Relaxed surfaces of Ni3Mg5O8 (I4/mmm)

Miller indices refer to the conventional cell with roughly a = 5.9 Å, c = 8.4 Å. A slab's termination, or an adsorbate's site, needn't be the most stable one. Unless it was free, the lattice is the bulk crystal's, which may come from another functional.

A (110) slab (15 Mg, 9 Ni and 24 O atoms, net moment 6 μB), relaxed in r2SCAN with the first 16 atoms held:
48
Lattice="5.9282 0 0 0.0065 5.9282 0 0 0 24.8101" pbc="T T F"
Mg 0 0 11.354
Mg 2.964 0 11.354
O 1.48 1.479 11.354
O 4.459 1.471 11.354
Mg 0.003 2.964 11.354
Ni 2.967 2.964 11.354
O 4.454 4.449 11.354
O 1.476 4.457 11.354
O 0 0 13.447
O 2.964 0 13.451
Ni 1.484 1.482 13.451
Mg 4.448 1.482 13.451
O 0.003 2.964 13.451
O 2.967 2.964 13.456
Mg 1.487 4.446 13.451
Ni 4.451 4.446 13.451
Ni 0.004 0.004 7.216
Mg 2.967 0.001 7.205
O 1.488 1.486 7.151
O 4.443 1.491 7.164
Mg 0.005 2.967 7.205
Mg 2.969 2.966 7.203
O 1.496 4.441 7.164
O 4.452 4.447 7.152
Ni 1.486 1.484 9.248
O 2.965 0.001 9.271
Mg 4.446 1.485 9.264
O 0.004 2.965 9.271
O 2.968 2.965 9.265
Mg 1.49 4.444 9.264
Ni 4.45 4.445 9.251
O 5.934 5.928 9.265
O 1.486 1.485 15.534
O 4.436 1.492 15.533
Mg 5.93 2.963 15.545
O 1.496 4.435 15.533
O 4.448 4.443 15.537
Mg 2.97 5.927 15.545
Mg 2.966 2.963 15.554
Ni 5.934 5.927 15.552
Ni 1.482 1.48 17.588
Mg 4.45 1.474 17.619
O 2.964 2.961 17.635
O 5.929 2.961 17.634
Mg 1.479 4.448 17.619
Ni 4.445 4.44 17.591
O 2.968 5.925 17.634
O 5.932 5.925 17.644

A (001) slab (15 Mg, 9 Ni and 24 O atoms, net moment 6 μB), relaxed in r2SCAN with the first 16 atoms held:
48
Lattice="5.9314 0 0 0 5.9314 0 0 0 24.8099" pbc="T T F"
O 2.966 2.966 11.35
O 0 0 11.382
O 2.966 0 11.366
Mg 1.483 1.483 11.366
Mg 4.449 1.483 11.366
O 0 2.966 11.366
Mg 1.483 4.449 11.366
Mg 4.449 4.449 11.366
Mg 0 0 13.46
Ni 2.966 0 13.46
O 1.48 1.48 13.46
O 4.452 1.48 13.46
Ni 0 2.966 13.46
Ni 2.966 2.966 13.46
O 1.48 4.452 13.46
O 4.452 4.452 13.46
O 0 0 7.149
O 2.966 0 7.157
Mg 1.479 1.479 7.23
Mg 4.453 1.479 7.23
O 0 2.966 7.157
O 2.966 2.966 7.183
Mg 1.479 4.453 7.23
Mg 4.453 4.453 7.23
Ni 0 0 9.274
Ni 2.966 0 9.265
O 1.486 1.486 9.284
O 4.446 1.486 9.284
Ni 0 2.966 9.265
Mg 2.966 2.966 9.273
O 1.486 4.446 9.284
O 4.446 4.446 9.284
O 0 0 15.528
O 2.966 0 15.539
O 0 2.966 15.539
Mg 1.487 1.487 15.555
Mg 4.444 1.487 15.555
O 2.966 2.966 15.554
Mg 1.487 4.444 15.555
Mg 4.444 4.444 15.555
Ni 0 0 17.598
Ni 2.966 0 17.599
O 1.482 1.482 17.632
O 4.449 1.482 17.632
Ni 0 2.966 17.599
Mg 2.966 2.966 17.647
O 1.482 4.449 17.632
O 4.449 4.449 17.632
